Relaxed surfaces of InCuHfS3 (Cmcm)

Miller indices refer to the conventional cell with roughly a = 3.7 Å, b = 13.9 Å, c = 9.7 Å. A slab's termination, or an adsorbate's site, needn't be the most stable one. Unless it was free, the lattice is the bulk crystal's, which may come from another functional.

A (010) slab (4 Cu, 4 Hf, 4 In and 12 S atoms), relaxed in r2SCAN:
24
Lattice="3.6807 0 0 0 9.7408 0 0 0 29.4136" pbc="T T F"
In 0 2.435 8.012
S 1.84 0.47 9.461
S 1.84 4.4 9.461
S 0 7.306 10.328
Cu 1.84 2.435 10.59
Hf 0 4.936 11.211
Hf 0 9.675 11.211
Cu 1.84 7.306 11.738
S 0 2.435 12.034
S 1.84 5.346 12.923
S 1.84 9.265 12.923
In 1.84 2.435 14.429
In 0 7.306 14.985
S 0 0.476 16.491
S 0 4.395 16.491
S 1.84 7.306 17.38
Cu 0 2.435 17.675
Hf 1.84 0.065 18.203
Hf 1.84 4.805 18.203
Cu 0 7.306 18.824
S 1.84 2.435 19.086
S 0 5.341 19.953
S 0 9.271 19.953
In 1.84 7.306 21.401

A (010) slab (4 Cu, 4 Hf, 4 In and 12 S atoms), relaxed in r2SCAN:
24
Lattice="3.6807 0 0 0 9.7408 0 0 0 28.6742" pbc="T T F"
In 0 7.306 7.863
S 0 0.446 9.103
S 0 4.425 9.103
S 1.84 7.306 10
Cu 0 2.435 10.197
Hf 1.84 0.055 10.807
Hf 1.84 4.816 10.807
Cu 0 7.306 11.493
S 1.84 2.435 11.658
S 0 5.323 12.557
S 0 9.288 12.557
In 0 2.435 14.225
In 1.84 7.306 14.449
S 1.84 0.452 16.117
S 1.84 4.418 16.117
S 0 7.306 17.016
Cu 1.84 2.435 17.181
Hf 0 4.925 17.867
Hf 0 9.686 17.867
Cu 1.84 7.306 18.477
S 0 2.435 18.674
S 1.84 5.316 19.572
S 1.84 9.295 19.572
In 1.84 2.435 20.811

A (010) slab (8 Cu, 8 Hf, 8 In and 24 S atoms), relaxed in r2SCAN:
48
Lattice="7.3613 0 0 0 9.7408 0 0 0 29.4136" pbc="T T F"
In 0.14 2.435 7.967
In 5.568 7.306 8.209
S 1.814 0.475 9.48
S 5.557 0.467 9.461
S 1.814 4.396 9.48
S 5.557 4.404 9.461
S 3.674 7.306 10.308
S 0.019 7.306 10.363
Cu 1.834 2.435 10.599
Cu 5.543 2.435 10.602
Hf 3.681 0.008 11.168
Hf 0.008 4.878 11.219
Hf 3.681 4.863 11.168
Hf 0.008 9.734 11.219
Cu 1.867 7.306 11.783
Cu 5.507 7.306 11.758
S 3.689 2.435 12.013
S 0 2.435 12.076
S 1.869 5.344 12.918
S 5.501 5.342 12.923
S 1.869 9.267 12.918
S 5.501 9.269 12.923
In 5.502 2.435 14.461
In 1.846 2.435 14.594
In 3.675 7.306 14.82
In 0.019 7.306 14.953
S 0.02 0.472 16.491
S 3.652 0.473 16.495
S 0.02 4.399 16.491
S 3.652 4.397 16.495
S 5.521 7.306 17.337
S 1.832 7.306 17.401
Cu 3.654 2.435 17.631
Cu 0.014 2.435 17.655
Hf 5.513 0.007 18.195
Hf 1.84 4.878 18.246
Hf 5.513 4.863 18.195
Hf 1.84 9.733 18.246
Cu 3.687 7.306 18.814
Cu 7.34 7.306 18.811
S 1.847 2.435 19.106
S 5.502 2.435 19.05
S 3.707 5.345 19.934
S 3.707 9.266 19.934
S 7.326 5.337 19.952
S 7.326 9.274 19.952
In 7.314 2.435 21.205
In 5.381 7.306 21.447
